Relaxed structures: amorphous SiO2/HfO2 with an oxide layer of 75% Ta and 25% Po

Each slab has the added oxide between SiO2 below and HfO2 above. Learned potentials melted, quenched and relaxed it. DFT then relaxed only its middle, for up to 12 steps.

A slab (Hf24O115Po2Si24Ta6), relaxed in r2SCAN:
171
Lattice="10.5 0 0 0 10.5 0 0 0 30" pbc="T T F"
O 2.502 4.258 5.21
O 5.231 5.897 5.432
O 10.445 3.09 5.628
Si 3.899 4.96 5.859
O 7.493 2.953 6.054
O 7.966 6.501 6.089
Si 1.437 3.488 6.223
O 4.702 3.563 6.187
Si 9.06 3.06 6.569
Si 6.396 6.218 6.576
O 0.376 6.528 6.602
O 3.147 6.063 6.832
O 2.119 2.193 6.887
Si 6.14 3.351 6.936
Si 9.309 6.097 6.972
O 9.16 4.525 7.213
O 5.918 7.503 7.432
O 6.425 4.864 7.513
Si 1.668 5.991 7.522
O 9.197 1.808 7.602
O 1.319 4.409 7.583
O 5.834 2.175 8.006
O 5.696 10.062 8.17
O 3.481 0.656 8.252
Si 2.323 1.757 8.44
O 9.209 6.753 8.42
Si 6.169 8.598 8.591
Si 5.029 0.92 8.67
O 7.749 8.847 8.783
O 0.892 1.212 8.961
O 1.892 6.64 9.002
Si 9.854 1.72 9.085
O 2.848 2.933 9.413
Si 8.882 7.914 9.395
O 10.27 8.661 9.691
O 5.219 8.156 9.796
O 9.483 3.023 9.949
O 9.435 0.501 10.215
O 5.377 1.102 10.287
Si 1.976 6.066 10.502
Si 2.46 3.778 10.732
O 1.052 4.693 10.709
O 3.35 5.173 10.749
O 8.294 7.216 10.737
Si 10.294 9.8 10.844
Si 5.057 8.401 11.366
O 1.644 7.249 11.504
O 1.287 9.914 11.452
Si 5.713 0.695 11.843
O 3.602 8.894 11.8
Po 8.884 4.367 11.917
O 6.052 9.585 11.857
O 2.467 2.79 11.967
O 5.414 6.992 11.988
O 9.547 9.002 12.134
Si 8.941 7.478 12.203
Si 2.07 8.665 12.174
O 7.082 5.191 12.502
O 9.817 6.151 12.521
O 4.337 0.992 12.634
O 7.025 1.264 12.67
Si 6.449 6.565 13.131
Si 3.17 1.965 13.173
O 7.745 7.604 13.278
O 9.841 1.12 13.729
O 1.771 8.476 13.748
O 8.856 3.657 13.825
O 2.004 1.118 13.886
Po 8.138 10.399 13.972
O 3.855 3.041 14.131
O 5.667 6.885 14.477
Si 0.62 1.121 14.755
O 6.24 4.105 14.765
Si 7.816 3.888 15.051
O 6.359 10.066 15.147
O 0.586 10.186 15.551
O 10.191 7.567 15.716
Ta 1.48 8.391 15.654
Ta 4.699 3.426 15.792
O 0.659 2.296 15.86
Hf 5.472 8.203 15.94
O 3.426 8.934 15.935
O 8.268 5.162 15.993
O 8.641 0.16 16.066
O 7.833 2.71 16.206
O 5.204 1.802 16.368
O 3.022 3.771 16.548
O 2.054 6.72 16.465
O 7.385 7.814 16.563
Hf 6.843 0.652 16.932
O 4.679 6.643 16.875
Ta 8.897 6.905 16.978
O 2.704 1.012 17.405
Hf 1.608 2.758 17.547
O 5.577 4.25 17.544
O 1.397 9.168 17.537
O 5.294 9.788 17.539
Si 3.232 6.536 17.561
Hf 7.547 4.055 17.83
Ta 3.312 9.852 17.807
Hf 9.992 10.124 17.797
O 9.651 8.022 18.335
O 0.23 3.975 18.447
O 8.714 5.581 18.383
O 7.901 10.183 18.399
O 0.099 1.419 18.532
O 7.184 2.196 18.632
O 3.068 5.323 18.587
O 3.285 7.844 18.575
O 3.303 2.749 19.277
Hf 4.598 4.387 19.402
O 6.841 7.718 19.367
O 3.479 10.06 19.689
O 6.783 4.458 19.811
O 10.308 9.882 19.846
O 0.889 6.265 19.929
Ta 10.396 4.711 20.135
Hf 7.018 9.617 20.139
O 5.752 0.807 20.397
O 4.81 6.097 20.549
Hf 10.316 7.895 20.453
Hf 10.392 1.265 20.606
Ta 7.03 2.327 20.553
Hf 3.569 7.862 20.565
Hf 3.607 1.395 20.674
Hf 7.002 6.42 20.726
O 8.243 0.821 20.808
O 8.867 3.254 20.887
O 8.999 6.035 20.857
O 1.162 3.661 21.019
O 1.735 0.966 21.064
O 5.14 3.121 21.072
O 1.697 8.459 21.121
O 5.236 8.769 21.133
O 8.47 8.611 21.155
O 3.388 2.149 22.706
O 10.391 2.149 22.705
O 6.891 2.152 22.705
O 3.39 7.4 22.708
O 6.894 7.401 22.707
O 10.392 7.4 22.707
O 3.395 4.676 22.902
O 6.896 4.678 22.899
O 10.397 4.677 22.902
O 3.394 9.925 22.902
O 6.895 9.927 22.899
O 10.395 9.926 22.901
Hf 1.645 3.561 23.191
Hf 5.146 3.563 23.189
Hf 8.645 3.563 23.189
Hf 1.644 8.812 23.193
Hf 5.144 8.813 23.191
Hf 8.644 8.813 23.192
Hf 3.396 0.899 24.29
Hf 6.896 0.899 24.288
Hf 10.395 0.898 24.289
Hf 3.397 6.146 24.292
Hf 6.897 6.148 24.291
Hf 10.397 6.148 24.292
O 1.641 2.191 24.664
O 5.142 2.193 24.66
O 8.642 2.193 24.661
O 1.648 5 24.717
O 5.148 5.001 24.715
O 8.646 5.001 24.715
O 1.642 7.441 24.667
O 5.143 7.442 24.663
O 8.645 7.442 24.665
O 1.646 10.25 24.716
O 5.147 10.251 24.715
O 8.645 10.251 24.715

A slab (Hf24O115Po2Si24Ta6), relaxed in r2SCAN:
171
Lattice="10.5 0 0 0 10.5 0 0 0 30" pbc="T T F"
O 4.016 4.548 5.434
O 9.2 5.596 5.506
O 5.059 8.904 5.515
O 6.581 5.103 5.64
O 1.372 5.433 5.553
O 3.246 7.139 5.613
O 7.426 7.683 5.679
O 5.934 2.507 5.798
O 7.062 10.428 5.752
O 8.515 2.015 5.901
O 2.529 9.743 5.892
Si 2.9 5.617 6.021
O 0.161 3.307 6.074
Si 5.436 4.038 6.105
Si 7.759 6.128 6.088
O 0.315 0.647 6.204
Si 0.003 4.905 6.227
Si 3.629 8.592 6.185
Si 6.535 8.962 6.181
Si 7.073 1.446 6.331
Si 9.963 1.967 6.604
Si 1.467 10.311 6.977
O 2.956 5.472 7.647
O 5.168 4.098 7.721
O 7.894 6.068 7.699
O 0.84 8.974 7.695
O 10.377 5.223 7.826
O 3.792 8.636 7.821
O 6.391 8.9 7.82
O 7.075 1.338 7.95
O 2.117 0.875 8.05
O 9.82 1.981 8.224
O 5.305 6.587 8.18
Si 4.356 5.309 8.445
O 4.625 1.343 8.529
Si 5.158 8.145 8.562
Si 9.157 5.873 8.679
O 8.84 9.559 8.836
Si 10.295 8.813 8.957
O 9.877 7.26 9.086
Si 3.139 1.321 9.204
Si 6.071 1.614 9.238
O 2.562 2.8 9.575
O 7.928 2.92 9.623
Si 9.362 2.065 9.735
O 4.016 4.965 9.977
O 6.613 0.337 10.074
O 8.664 5.414 10.143
O 5.368 8.185 10.156
Si 8.054 10.112 10.166
O 1.498 5.323 10.325
O 3.183 0.252 10.428
O 5.618 2.7 10.436
Si 2.632 4.181 10.431
O 0.515 9.135 10.35
O 9.126 0.756 10.626
O 9.964 3.194 10.784
Si 8.507 3.959 10.762
Po 1.099 7.21 11.287
O 7.645 8.996 11.273
O 2.847 8.246 11.62
Si 6.061 8.591 11.6
Si 3.381 9.792 11.731
Si 6.041 3.15 11.938
O 2.649 3.64 11.957
O 7.492 3.955 11.997
O 4.964 9.681 12.125
O 5.046 4.184 12.673
O 6.148 1.829 12.847
O 6.27 7.484 12.765
O 2.589 0.059 12.931
Si 3.546 3.993 13.243
O 0.59 6.51 13.158
Po 7.875 6.725 13.921
O 2.971 5.285 13.98
O 3.459 2.682 14.216
Ta 2.282 1.209 14.378
O 0.572 1.781 14.428
Ta 6.312 1.508 14.711
O 8.065 1.022 14.869
Ta 1.576 6.222 14.895
O 1.968 8.037 14.879
O 6.611 5.759 15.044
O 8.785 7.996 15.128
O 5.34 0.029 15.162
O 5.885 3.027 15.673
O 0.116 5.244 15.653
O 0.02 10.035 15.899
O 2.614 0.354 15.957
Hf 9.674 1.524 16.035
O 8.53 3.242 16.319
O 2.559 6.043 16.543
Hf 1.756 9.092 16.556
Hf 6.455 4.645 16.792
O 7.19 9.076 16.817
Ta 9.07 9.063 16.959
O 0.472 2.681 17.139
O 0.26 7.837 17.085
O 3.801 8.264 17.058
Hf 5.328 9.712 17.113
Ta 9.714 4.483 17.222
O 8.133 5.511 17.329
O 5.042 5.925 17.482
O 8.998 0.392 17.552
Si 3.637 6.677 17.581
O 4.944 1.069 17.681
O 10.357 5.765 18.579
O 1.906 9.148 18.647
O 5.946 3.741 18.656
O 2.563 3.692 18.887
O 9.381 8.691 18.924
Hf 4.348 2.369 19.032
O 9.557 3.499 18.997
O 5.729 9.235 18.985
O 2.849 6.567 19.053
Hf 0.898 2.431 19.157
Hf 0.657 7.568 19.21
O 2.629 1.229 19.338
O 7.619 0.713 20.089
O 0.307 0.825 20.186
O 7.781 5.977 20.16
Hf 6.347 4.689 20.441
Hf 2.421 4.985 20.426
Hf 9.482 4.971 20.427
Hf 2.359 10.081 20.424
Hf 9.203 10.115 20.421
O 5.035 1.292 20.495
Ta 6.067 10.165 20.534
O 4.267 4.057 20.84
O 0.738 6.207 20.77
O 0.846 3.63 20.874
O 0.716 8.859 20.919
O 7.798 3.576 21.004
O 4.12 9.207 20.978
O 7.603 8.923 21.058
O 2.467 4.868 22.588
O 5.969 4.87 22.587
O 9.467 4.868 22.587
O 2.466 10.121 22.6
O 5.969 10.119 22.598
O 9.465 10.12 22.602
O 2.467 2.34 22.787
O 5.965 2.341 22.788
O 9.466 2.341 22.789
O 2.467 7.594 22.792
O 5.966 7.593 22.791
O 9.467 7.593 22.793
Hf 0.717 3.455 23.069
Hf 4.216 3.454 23.071
Hf 7.715 3.455 23.07
Hf 0.717 8.708 23.084
Hf 4.218 8.706 23.082
Hf 7.717 8.707 23.083
Hf 2.466 0.871 24.182
Hf 5.966 0.869 24.181
Hf 9.465 0.873 24.183
Hf 2.466 6.116 24.174
Hf 5.966 6.116 24.174
Hf 9.466 6.115 24.174
O 0.716 4.82 24.544
O 4.218 4.82 24.544
O 7.719 4.821 24.544
O 0.717 2.016 24.599
O 4.215 2.014 24.602
O 7.714 2.016 24.6
O 0.717 7.26 24.603
O 4.215 7.26 24.604
O 7.714 7.261 24.603
O 0.717 10.075 24.559
O 4.221 10.072 24.556
O 7.714 10.074 24.558

A slab (Hf24O115Po2Si24Ta6), relaxed in r2SCAN:
171
Lattice="10.5 0 0 0 10.5 0 0 0 30" pbc="T T F"
O 6.726 3.791 5.23
O 4.233 2.712 5.3
O 1.91 1.123 5.69
O 9.252 4.657 5.726
Si 5.255 3.833 5.915
O 4.84 5.424 5.894
O 0.233 6.815 6.043
O 0.331 9.541 6.065
Si 3.357 1.663 6.216
Si 7.985 3.82 6.258
O 4.16 0.255 6.444
O 8.543 8.26 6.519
O 8.288 2.269 6.577
Si 10.364 5.351 6.682
Si 10.164 8.204 6.678
Si 1.011 0.326 6.791
O 1.026 4.237 6.825
O 6.202 9.382 6.918
O 4.175 7.852 7.05
Si 4.406 6.244 7.26
Si 4.647 9.438 7.297
O 10.489 1.35 7.497
O 2.946 2.609 7.497
O 5.408 3.419 7.512
O 7.623 4.59 7.648
Si 7.622 9.087 7.572
O 3.037 5.492 7.651
Si 8.918 1.454 7.815
Si 2.288 4.052 7.826
O 8.337 10.475 7.909
O 1.908 10.267 8.015
O 9.9 5.67 8.214
O 10.433 8.205 8.293
Si 6.268 4.406 8.501
O 5.475 5.844 8.468
O 4.267 9.809 8.838
O 7.386 8.302 8.957
O 8.599 2.178 9.212
Si 10.288 6.881 9.22
Si 2.801 10.354 9.34
O 2.163 3.87 9.466
O 2.535 1.329 9.914
O 6.456 3.636 9.909
O 1.078 6.505 10.109
O 9.144 7.156 10.338
Si 7.789 2.794 10.459
Si 7.977 8.27 10.465
O 2.434 9.328 10.49
Si 1.984 2.678 10.59
O 3.803 7.006 10.58
O 8.554 9.715 10.94
O 0.463 2.881 11.13
O 8.591 3.962 11.206
Si 3.247 8.302 11.436
O 7.481 1.596 11.485
O 6.841 7.817 11.511
Po 4.35 5.254 11.563
Si 1.355 6.415 11.715
O 2.878 2.741 11.976
O 2.407 5.234 12.11
Si 8.08 0.214 12.154
O 4.478 9.038 12.182
O 1.945 7.782 12.305
Ta 10.051 4.03 12.433
O 10.485 5.848 12.405
Si 5.96 8.553 12.7
O 5.104 6.519 12.812
O 6.809 9.992 12.873
O 9.274 0.496 13.193
O 1.39 0.975 13.326
Si 2.131 2.389 13.42
O 0.907 3.46 13.706
O 4.943 4.227 13.815
O 8.853 3.762 13.9
O 6.092 8.05 14.253
O 3.394 7.595 14.511
O 3.157 2.52 14.641
Ta 0.166 0.203 14.683
Hf 5.036 6.194 14.869
Si 4.534 3.259 15.092
O 1.701 9.827 15.3
O 9.401 9.428 15.379
O 6.868 5.876 15.46
Ta 9.642 3.586 15.616
O 10.332 1.746 15.718
Po 7.301 9.378 15.655
O 5.417 2.112 15.834
O 0.051 5.145 15.899
Ta 3.165 8.615 15.979
O 4.409 4.515 16.15
O 4.633 9.85 16.233
O 4.33 7.03 16.742
O 8.287 3.912 16.76
O 1.74 7.942 17.049
O 7.47 8.022 17.132
O 7.109 0.157 17.314
Hf 7.5 5.856 17.274
Ta 5.191 0.979 17.463
O 2.184 5.202 17.529
Hf 0.678 6.391 17.46
O 3.323 1.374 17.636
Ta 3.973 5.383 17.986
O 9.244 6.182 18.228
O 5.986 5.63 18.476
O 1.285 10.449 18.591
Si 2.085 1.318 18.7
O 5.97 2.129 18.739
O 1.132 2.638 18.814
O 3.954 3.731 18.857
O 5.097 10.033 18.923
O 9.5 9.348 19.142
Hf 7.607 9.504 19.087
O 0.851 6.498 19.456
O 3.836 6.398 19.643
O 8.719 2.836 19.823
O 7.48 7.695 19.986
O 2.794 1.222 20.207
Hf 9.247 6.439 20.299
O 7.486 0.451 20.39
Hf 0.011 2.943 20.445
Hf 0.552 9.753 20.351
Hf 6.946 2.284 20.494
Hf 6.006 6.317 20.533
O 7.675 5.268 20.575
O 2.436 8.752 20.57
Hf 4.157 9.896 20.637
Hf 3.665 3.142 20.702
Hf 2.177 6.569 20.859
O 2.377 4.552 21.018
O 10.499 1.054 21.131
O 5.029 1.329 21.207
O 5.188 4.434 21.17
O 10.227 4.809 21.164
O 10.336 7.993 21.216
O 5.072 8.176 21.181
O 1.229 2.903 22.795
O 6.479 2.905 22.794
O 1.226 6.393 22.796
O 6.478 6.396 22.796
O 1.225 9.894 22.792
O 6.474 9.899 22.791
O 3.951 2.896 22.995
O 9.2 2.897 22.989
O 3.949 6.393 22.996
O 9.199 6.396 22.992
O 3.946 9.892 22.989
O 9.198 9.897 22.983
Hf 5.06 1.143 23.276
Hf 10.312 1.147 23.275
Hf 5.066 4.645 23.283
Hf 10.315 4.646 23.279
Hf 5.061 8.143 23.279
Hf 10.312 8.146 23.275
Hf 2.476 2.893 24.382
Hf 7.727 2.895 24.379
Hf 2.475 6.391 24.384
Hf 7.727 6.396 24.381
Hf 2.474 9.889 24.38
Hf 7.726 9.896 24.375
O 1.178 1.147 24.749
O 6.429 1.149 24.748
O 6.43 8.15 24.75
O 3.619 1.138 24.802
O 8.871 1.143 24.8
O 1.182 4.646 24.757
O 3.624 4.641 24.808
O 6.433 4.649 24.758
O 8.874 4.644 24.802
O 1.178 8.143 24.751
O 3.62 8.143 24.806
O 8.871 8.149 24.801

A slab (Hf24O115Po2Si24Ta6), relaxed in r2SCAN:
171
Lattice="10.5 0 0 0 10.5 0 0 0 30" pbc="T T F"
O 2.177 1.953 5.096
O 4.917 3.121 5.358
O 10.025 1.533 5.514
O 7.594 2.522 5.61
O 1.139 9.95 5.615
O 7.888 10.375 5.743
Si 1.027 1.058 5.874
Si 3.613 2.255 5.869
O 4.228 0.771 6.042
O 7.317 7.693 6.14
Si 8.544 1.323 6.158
Si 6.32 3.353 6.195
O 6.665 4.953 6.202
O 0.892 7.412 6.354
O 9.104 5.886 6.475
O 3.289 8.769 6.494
O 0.946 4.78 6.696
Si 1.653 8.799 6.663
Si 7.343 9.203 6.743
Si 7.544 6.204 6.782
Si 0.102 6.146 7.004
Si 4.272 9.977 7.012
O 5.803 9.532 7.134
O 3.107 3.1 7.169
O 1.308 1.248 7.479
O 6.145 2.661 7.673
Si 2.081 4.221 7.704
O 8.712 1.345 7.803
O 8.376 9.32 8.023
O 3.034 5.487 8.059
O 1.35 9.315 8.204
O 3.615 0.023 8.397
O 7.179 6.339 8.361
Si 2.012 0.276 8.591
O 10.498 6.438 8.584
Si 8.544 0.18 8.927
Si 6.994 2.441 8.993
O 5.293 4.754 9.01
O 1.218 4.067 9.096
Si 4.052 5.776 9.275
O 4.747 7.27 9.406
Si 6.719 5.292 9.53
O 7.162 0.975 9.561
O 7.482 3.807 9.607
Si 0.347 5.305 9.798
O 1.871 0.85 10.079
O 9.375 10.227 10.172
O 7.186 8.639 10.493
O 9.647 4.577 10.577
O 3.387 5.218 10.607
Si 5.849 7.676 10.634
O 6.599 6.218 10.832
O 1.068 6.19 10.91
O 3.646 2.557 11.131
Si 8.613 9.129 11.209
O 9.785 8.037 11.379
Si 2.68 1.275 11.461
O 2.04 8.463 11.478
Si 3.731 4.098 11.736
O 4.851 8.309 11.709
O 8.944 2.282 11.828
Si 0.767 7.476 11.835
Si 9.268 3.839 12.027
O 3.454 10.486 12.074
O 5.11 4.607 12.325
Si 3.413 8.853 12.296
O 1.576 1.783 12.549
O 8.268 9.936 12.527
O 8.014 4.644 12.643
O 6.318 2.377 12.725
O 2.563 4.227 12.832
O 0.04 3.939 13.05
Hf 7.8 1.305 13.256
Si 1.426 3.202 13.389
O 0.719 7.258 13.414
Ta 6.419 4.187 13.693
O 3.335 8.23 13.782
Po 0.174 10.087 14.104
O 9.565 1.194 14.496
O 6.223 5.825 14.64
O 7.759 3.038 14.796
O 4.979 3.374 14.816
O 1.762 3.004 14.939
Po 2.309 6.664 14.865
O 7.068 0.447 15.003
O 1.644 0.197 15.237
O 4.299 0.471 15.375
O 9.576 8.951 15.357
O 1.72 8.096 16.026
Ta 4.332 2.256 16.139
O 4.646 8.766 16.238
O 3.881 6.112 16.317
Hf 5.834 6.914 16.348
Ta 8.306 2.057 16.358
Ta 5.984 10.2 16.42
O 0.623 5.262 16.502
O 7.173 8.575 16.558
Hf 2.8 9.754 16.578
Hf 1.274 3.421 16.843
O 5.907 1.74 16.894
O 10.092 2.374 16.855
O 3.319 3.636 17.071
Ta 9.129 9.11 17.187
O 7.935 0.338 17.34
O 7.162 5.863 17.295
O 3.268 1.093 17.525
O 0.11 10.203 17.506
O 7.707 3.134 17.663
O 9.555 7.452 18.142
Hf 3.658 5.402 18.337
O 5.057 7.054 18.344
Ta 0.272 5.748 18.441
O 5.602 10.069 18.387
O 1.988 6.866 18.5
O 2.394 9.52 18.624
O 1.592 4.361 18.718
Hf 7.199 4.702 18.821
O 9.318 4.753 18.908
O 5.237 4.418 18.967
O 8.851 9.602 19.171
Hf 0.188 0.349 19.517
Hf 3.73 0.47 19.47
Hf 7.194 0.388 19.571
O 9.005 1.565 19.723
O 1.886 1.501 19.759
O 5.488 1.609 19.815
Hf 5.45 7.759 20.149
Hf 2.138 7.959 20.136
Hf 8.984 7.871 20.225
O 7.316 6.335 20.268
O 3.679 6.295 20.366
O 0.189 6.424 20.355
O 0.366 9.003 20.424
O 3.917 9.033 20.477
O 7.038 8.964 20.476
O 7.246 3.666 21.044
O 0.226 3.598 21.273
O 3.701 3.589 21.266
O 0.167 1.069 21.534
O 3.692 1.088 21.499
O 7.264 1.105 21.52
Hf 5.443 2.605 21.643
Hf 9.009 2.563 21.64
Hf 1.962 2.58 21.671
O 1.962 7.042 22.096
O 5.464 7.041 22.09
O 8.977 7.038 22.095
Hf 0.234 5.504 22.294
Hf 3.734 5.508 22.293
Hf 7.239 5.505 22.293
O 1.983 4.519 22.791
O 5.484 4.521 22.79
O 8.983 4.515 22.8
O 1.967 9.612 22.773
O 5.473 9.614 22.761
O 8.967 9.608 22.775
Hf 0.213 0.211 23.32
Hf 3.715 0.213 23.31
Hf 7.216 0.213 23.321
O 1.973 1.549 23.475
O 5.472 1.549 23.477
O 8.974 1.545 23.493
Hf 1.97 7.944 23.901
Hf 5.471 7.949 23.896
Hf 8.973 7.941 23.903
O 0.224 6.69 24.04
O 3.724 6.694 24.034
O 7.224 6.696 24.031
O 0.219 9.131 24.621
O 3.726 9.135 24.613
O 7.213 9.134 24.621

A slab (Hf24O115Po2Si24Ta6), relaxed in r2SCAN:
171
Lattice="10.5 0 0 0 10.5 0 0 0 30" pbc="T T F"
O 7.251 0.693 5.414
O 0.292 7.362 5.444
O 4.544 0.043 5.497
O 9.718 9.804 5.529
O 3.735 7.748 5.639
O 1.915 9.595 5.569
O 5.562 2.706 5.887
O 0.119 4.393 5.862
Si 0.486 8.895 6.014
Si 3.477 9.357 6.019
Si 8.717 0.44 6.145
Si 5.759 1.071 6.051
O 9.642 1.796 6.144
O 4.323 5.068 6.144
Si 0.344 5.976 6.341
Si 3.5 6.407 6.601
Si 5.507 4.121 6.759
O 1.92 6.02 6.818
Si 10.071 3.192 6.856
O 6.832 5.11 6.891
O 9.479 6.137 7.27
O 5.866 0.78 7.647
O 8.721 3.647 7.621
O 0.529 8.757 7.648
O 3.595 9.379 7.648
O 8.28 10.356 7.617
Si 8.234 5.179 7.758
O 4.152 6.838 8.028
O 6.113 8.684 8.033
O 0.654 3.058 8.072
O 5.189 3.599 8.267
Si 6.819 10.139 8.3
Si 4.563 8.34 8.452
O 0.574 0.648 8.644
Si 0.458 9.596 9.02
Si 1.283 2.062 9.143
O 2.916 2.288 9.089
O 7.845 5.699 9.222
Si 4.398 2.869 9.478
O 9.627 9.173 9.85
O 6.964 10.284 9.878
O 1.691 9.264 10.018
O 5.138 1.596 10.128
O 4.407 8.427 10.059
O 7.687 2.201 10.597
Si 6.53 1.067 10.745
O 0.856 2.482 10.661
O 4.367 3.929 10.728
Si 7.784 5.863 10.822
O 6.222 5.769 11.297
O 8.445 7.266 11.259
Si 9.336 8.604 11.347
O 8.576 4.6 11.477
Si 4.136 8.162 11.638
Si 1.517 9.337 11.634
Si 7.949 3.16 11.892
Si 5.362 4.52 11.904
O 3.366 6.745 11.893
O 0.312 8.289 12.025
O 0.97 0.28 12.139
O 3.004 9.199 12.219
O 8.637 9.786 12.246
O 6.303 0.585 12.254
Po 2.074 2.51 12.305
O 1.901 4.534 12.312
O 6.44 3.449 12.449
O 5.497 8.419 12.45
O 8.847 2.369 12.944
Si 2.955 5.594 12.972
O 4.388 4.819 13.16
Ta 6.613 9.648 13.476
Po 9.821 0.692 13.568
O 0.846 2.312 13.804
O 7.72 8.111 13.995
O 2.333 6.086 14.37
O 7.836 0.251 14.644
O 5.219 10.135 14.618
Ta 8.857 7.461 15.372
O 10.126 9.327 15.375
O 4.185 2.087 15.527
O 8.199 5.733 15.532
O 0.155 6.813 15.748
Si 4.542 0.499 15.872
O 5.875 4.019 16.245
Ta 1.694 5.734 16.169
O 3.142 10.197 16.193
O 0.483 4.195 16.335
O 3.227 4.53 16.372
O 8.714 2.385 16.492
Si 4.399 3.397 16.527
Hf 8.524 10.497 16.547
O 8.132 8.399 16.768
Hf 1.306 9.404 16.804
O 5.83 0.654 16.882
O 10.416 0.662 16.933
Hf 7.754 4.208 16.865
O 1.984 2.205 17.143
O 2.422 7.339 17.064
Ta 0.023 2.647 17.367
O 4.356 2.825 18.124
O 7.88 5.887 18.158
O 0.244 8.452 18.289
O 7.749 10.477 18.35
O 6.945 3.374 18.532
O 1.775 10.401 18.505
O 9.408 3.805 18.577
O 1.091 5.677 18.604
O 4.467 5.517 18.716
Hf 6.163 1.415 18.809
Ta 2.65 1.688 18.811
O 4.284 0.55 18.964
Hf 6.22 6.642 19.051
Hf 2.861 6.758 19.061
Hf 9.509 6.97 19.138
O 4.734 8.044 19.129
O 0.736 2.324 19.178
O 7.603 7.95 19.601
O 7.946 1.582 19.981
O 2.766 3.075 20.192
Hf 0.754 4.177 20.245
Hf 0.862 9.576 20.212
Ta 8.018 3.346 20.302
Hf 4.492 4.156 20.271
O 2.491 8.286 20.304
Hf 4.195 9.587 20.311
Hf 8.143 9.803 20.273
O 5.923 2.822 20.634
O 9.802 5.69 20.626
O 9.755 8.343 20.566
O 6.126 10.435 20.59
O 9.852 0.31 20.735
O 2.699 5.533 20.71
O 6.157 5.585 20.696
O 2.566 0.377 20.755
O 9.697 3.156 21.048
O 0.924 4.412 22.373
O 4.424 4.41 22.371
O 7.921 4.413 22.374
O 0.925 9.663 22.37
O 4.422 9.659 22.372
O 7.921 9.662 22.369
O 0.924 1.689 22.566
O 4.423 1.686 22.567
O 7.922 1.688 22.566
O 0.922 6.937 22.565
O 4.423 6.935 22.566
O 7.922 6.937 22.566
Hf 2.672 0.572 22.857
Hf 6.172 0.572 22.857
Hf 9.673 0.575 22.853
Hf 2.672 5.821 22.855
Hf 6.172 5.821 22.857
Hf 9.672 5.823 22.857
Hf 0.924 3.157 23.957
Hf 4.424 3.156 23.955
Hf 7.923 3.157 23.957
Hf 0.924 8.408 23.953
Hf 4.423 8.405 23.956
Hf 7.923 8.408 23.953
O 2.674 4.448 24.328
O 6.17 4.448 24.329
O 9.673 4.451 24.33
O 2.672 9.698 24.329
O 6.173 9.698 24.328
O 9.672 9.701 24.323
O 2.673 2.007 24.384
O 6.174 2.007 24.383
O 9.673 2.009 24.381
O 2.672 7.257 24.38
O 6.173 7.257 24.382
O 9.673 7.26 24.381
